Relaxed surfaces of Co2MnSi (Fm-3m)

Miller indices refer to the conventional cell with roughly a = 5.6 Å. A slab's termination, or an adsorbate's site, needn't be the most stable one. Unless it was free, the lattice is the bulk crystal's, which may come from another functional.

A (110) slab with Co4Si4 beyond the crystal's formula (Co12Mn4Si8, net moment 25 μB), relaxed in r2SCAN:
24
Lattice="3.9485 0 0 0 5.584 0 0 0 24.1513" pbc="T T F"
Si 0 0 7.11
Co 1.974 1.35 7.124
Co 1.974 4.234 7.124
Si 0 2.792 7.223
Si 1.974 0 9.148
Co 0 1.353 9.077
Mn 1.974 2.792 9.08
Co 0 4.231 9.077
Mn 0 0 11.095
Co 1.974 1.402 11.08
Si 0 2.792 11.087
Co 1.974 4.182 11.08
Si 1.974 0 13.064
Co 0 1.39 13.072
Mn 1.974 2.792 13.056
Co 0 4.194 13.072
Si 0 2.792 15.003
Mn 0 0 15.072
Co 1.974 1.439 15.074
Co 1.974 4.145 15.074
Si 1.974 0 16.929
Co 0 1.442 17.027
Si 1.974 2.792 17.041
Co 0 4.142 17.027

A (110) slab with Co4Si4 beyond the crystal's formula (Co24Mn10Si14, net moment 58.2 μB), relaxed in r2SCAN:
48
Lattice="6.839 0 0 2.2797 6.4479 0 0 0 24.1513" pbc="T T F"
Mn 0 0 7.014
Co 4.475 0.882 7.128
Co 6.794 2.522 7.125
Si 4.559 3.224 7.146
Co 2.324 3.926 7.125
Co 4.644 5.566 7.128
Si 2.191 1.55 7.222
Si 6.927 4.898 7.222
Mn 3.42 0 9.106
Co 1.112 0.786 9.113
Si 5.698 1.613 9.105
Co 3.44 2.432 9.095
Mn 1.14 3.224 9.102
Co 5.679 4.016 9.095
Si 3.42 4.835 9.105
Co 8.006 5.662 9.113
Mn 0 0 11.108
Co 4.558 0.806 11.083
Si 2.277 1.609 11.086
Co 6.838 2.418 11.078
Mn 4.559 3.224 11.092
Co 2.281 4.03 11.078
Si 6.842 4.839 11.086
Co 4.561 5.642 11.083
Mn 1.14 3.224 13.043
Mn 3.42 0 13.06
Co 1.141 0.806 13.073
Si 5.702 1.615 13.065
Co 3.421 2.418 13.068
Co 5.698 4.03 13.068
Si 3.417 4.833 13.065
Co 7.978 5.642 13.073
Mn 0 0 15.049
Si 2.281 1.611 15.046
Co 6.867 2.438 15.038
Mn 4.559 3.224 15.046
Co 2.252 4.01 15.038
Si 6.838 4.837 15.046
Co 4.539 0.792 15.057
Co 4.58 5.656 15.057
Si 5.787 1.674 16.93
Si 3.331 4.774 16.93
Si 3.42 0 17.005
Co 1.184 0.702 17.026
Co 3.504 2.342 17.023
Co 5.615 4.106 17.023
Co 7.934 5.746 17.026
Mn 1.14 3.224 17.138

A (110) slab with Mn6Si2 beyond the crystal's formula (Co20Mn16Si12, net moment 75.7 μB), relaxed in r2SCAN:
48
Lattice="5.584 0 0 0 7.897 0 0 0 24.1513" pbc="T T F"
Mn 1.473 1.972 6.672
Mn 4.111 1.972 6.672
Mn 0 4.051 7.12
Mn 0 7.781 7.1
Si 2.792 4.009 7.24
Co 1.481 5.916 7.188
Co 4.103 5.916 7.188
Si 2.792 7.827 7.224
Mn 2.792 1.974 9.028
Si 0 1.974 9.057
Co 1.38 3.948 9.137
Co 4.204 3.948 9.137
Si 0 5.92 9.113
Co 1.379 7.895 9.118
Co 4.205 7.895 9.118
Mn 2.792 5.92 9.168
Mn 0 0.006 11.09
Si 2.792 0.001 11.073
Co 1.403 1.975 11.053
Co 4.181 1.975 11.053
Mn 0 3.942 11.115
Si 2.792 3.947 11.109
Co 1.387 5.921 11.106
Co 4.197 5.921 11.106
Co 1.405 0.002 13.045
Co 4.179 0.002 13.045
Si 0 1.975 13.043
Mn 2.792 1.981 13.036
Co 1.389 3.948 13.098
Co 4.195 3.948 13.098
Si 0 5.922 13.079
Mn 2.792 5.917 13.061
Mn 0 0.003 14.983
Si 2.792 0.002 15.039
Co 1.412 1.975 15.015
Co 4.172 1.975 15.015
Co 1.413 5.925 15.034
Co 4.171 5.925 15.034
Mn 0 3.949 15.123
Si 2.792 3.949 15.094
Si 0 1.914 16.911
Si 0 5.993 16.928
Co 1.311 0.007 16.963
Co 4.273 0.007 16.963
Mn 2.792 1.872 17.031
Mn 2.792 6.039 17.051
Mn 1.319 3.951 17.479
Mn 4.265 3.951 17.479

A (110) slab with Mn9Si3 beyond the crystal's formula (Co18Mn18Si12, net moment 81.2 μB), relaxed in r2SCAN:
48
Lattice="3.9485 0 0 0 11.1681 0 0 0 24.1513" pbc="T T F"
Mn 1.974 3.977 6.488
Mn 1.974 7.03 6.629
Mn 1.974 9.714 6.662
Mn 0 0.1 7.137
Co 1.974 1.441 7.179
Si 0 2.716 7.243
Mn 0 5.481 7.229
Si 0 8.36 7.236
Mn 1.974 8.376 9.015
Mn 1.974 2.829 9.093
Si 1.974 5.579 9.099
Co 0 6.954 9.119
Co 0 9.799 9.096
Si 1.974 11.166 9.093
Co 0 1.394 9.173
Co 0 4.173 9.177
Co 1.974 1.394 11.083
Si 0 2.777 11.125
Co 1.974 4.191 11.09
Mn 0 5.593 11.103
Co 1.974 6.994 11.056
Si 0 8.386 11.084
Co 1.974 9.764 11.055
Mn 0 11.155 11.112
Mn 1.974 2.783 13.048
Si 1.974 5.599 13.027
Mn 1.974 8.389 13.039
Co 0 1.382 13.095
Co 0 4.185 13.061
Co 0 6.982 13.068
Co 0 9.78 13.096
Si 1.974 11.158 13.068
Co 1.974 1.422 15.032
Co 1.974 4.203 14.974
Co 1.974 6.982 14.978
Mn 0 0 15.136
Si 0 2.797 15.052
Mn 0 5.547 15.059
Si 0 8.379 15.058
Co 1.974 9.745 15.056
Si 1.974 0.016 16.915
Mn 1.974 2.896 16.922
Si 1.974 5.66 16.908
Co 0 6.935 16.972
Mn 1.974 8.276 17.015
Mn 0 1.346 17.522
Mn 0 9.83 17.489
Mn 0 4.399 17.663

A (110) slab with Mn6Si2 beyond the crystal's formula (Co8Mn10Si6, net moment 43.4 μB), relaxed in r2SCAN:
24
Lattice="3.9485 0 0 0 5.584 0 0 0 24.1513" pbc="T T F"
Mn 1.974 1.461 6.587
Mn 1.974 4.123 6.587
Si 0 2.792 7.249
Mn 0 0 7.257
Mn 1.974 2.792 9.01
Si 1.974 0 9.1
Co 0 1.395 9.154
Co 0 4.19 9.154
Mn 0 0 11.111
Co 1.974 1.407 11.063
Si 0 2.792 11.121
Co 1.974 4.177 11.063
Si 1.974 0 13.03
Mn 1.974 2.792 13.041
Co 0 1.385 13.089
Co 0 4.199 13.089
Co 1.974 1.398 14.997
Co 1.974 4.187 14.997
Mn 0 0 15.141
Si 0 2.792 15.052
Si 1.974 0 16.902
Mn 1.974 2.792 16.895
Mn 0 1.331 17.565
Mn 0 4.253 17.565
